Relaxed crystal structures

HfTi5C5 (C2/m), relaxed in PBEsol:
{"group": "C2/m", "cell": {"a": 9.741, "b": 4.361, "c": 6.17, "beta": 108.49}, "sites": [["Hf", "2a", 0, 0, 0], ["Ti", "2c", 0, 0, 0.5], ["Ti", "4i", 0.3236, 0, 0.6695], ["Ti", "4i", 0.3287, 0, 0.1542], ["C", "2b", 0, 0.5, 0], ["C", "4i", 0.1697, 0, 0.8276], ["C", "4i", 0.1705, 0, 0.3433]]}
